Relaxed point defects in ScWN3 (R3c)

Each is one defect in a periodic cell, named by the atoms that it adds and removes. Nearby atoms may have rearranged, and its site needn't be the most stable one. Unless it was free, the lattice is the bulk crystal's, which may come from another functional.

One interstitial Na atom (N48NaSc16W16), relaxed in r2SCAN with the lattice free:
81
Lattice="5.3699 9.1518 -0.2362 5.3673 -9.1502 0.246 5.3595 -2.8012 -9.4943" pbc="T T T"
Sc 8.042 1.771 -9.583
Sc 10.769 -2.834 -9.467
Sc 8.069 -7.43 -9.351
Sc 5.416 -2.871 -9.45
W 10.686 3.092 -9.216
W 8.018 -1.358 -8.755
W 13.399 -1.398 -8.746
W 10.684 -5.955 -8.61
N 9.073 3.141 -8.248
N 11.727 1.955 -8.143
N 11.735 -1.527 -7.952
N 8.65 0.338 -7.979
N 11.31 -4.257 -7.864
N 5.969 -4.214 -7.875
N 9.073 -2.578 -7.857
N 6.383 -1.499 -7.94
N 9.038 -6.094 -7.807
N 14.424 -2.596 -7.821
N 8.626 -8.84 -7.74
N 11.754 -7.147 -7.695
Sc 10.663 0.136 -7.174
Sc 7.969 -4.371 -7.067
Sc 13.317 -4.419 -7.062
Sc 10.637 -8.991 -6.916
Na 10.668 3.281 -6.716
W 5.371 -2.985 -6.356
W 8.033 1.582 -6.434
W 10.717 -2.974 -6.334
W 8.032 -7.539 -6.21
N 7.453 3.304 -5.698
N 10.093 -1.271 -5.557
N 4.739 -1.239 -5.558
N 9.717 1.512 -5.632
N 9.68 4.99 -5.639
N 7.006 -3.105 -5.523
N 12.359 -3.105 -5.517
N 7.002 0.392 -5.516
N 12.347 0.399 -5.543
N 9.664 -7.668 -5.4
N 7.349 -5.855 -5.426
N 9.672 -4.18 -5.411
Sc 5.44 3.143 -4.885
Sc 2.725 -1.438 -4.75
Sc 8.086 -1.451 -4.727
Sc 5.407 -6.077 -4.197
W 8.063 4.601 -4.136
W 5.33 -0.033 -4.028
W 10.707 -0.016 -4.03
W 8.037 -4.591 -3.911
N 6.392 4.452 -3.376
N 5.979 1.707 -3.263
N 3.685 -0.131 -3.197
N 9.061 -0.134 -3.212
N 3.3 -2.871 -3.135
N 8.626 -2.874 -3.144
N 6.38 -1.21 -3.096
N 11.773 -1.218 -3.142
N 9.069 3.382 -3.149
N 9.083 -5.807 -3.03
N 6.425 -4.699 -2.989
N 5.96 -7.51 -2.868
Sc 10.654 -3.005 -2.463
Sc 7.993 1.548 -2.401
Sc 5.3 -3.021 -2.263
Sc 7.985 -7.603 -2.144
W 5.37 2.923 -1.779
W 2.678 -1.555 -1.602
W 8.044 -1.569 -1.594
W 5.361 -6.154 -1.336
N 4.682 4.68 -1.061
N 6.974 6.355 -0.975
N 9.732 -1.71 -0.85
N 6.994 2.868 -0.921
N 4.314 -1.72 -0.766
N 2.067 0.105 -0.801
N 7.433 0.121 -0.805
N 4.319 1.775 -0.809
N 7.003 -2.763 -0.667
N 9.673 1.78 -0.712
N 7.031 -6.311 -0.583
N 4.754 -4.455 -0.636
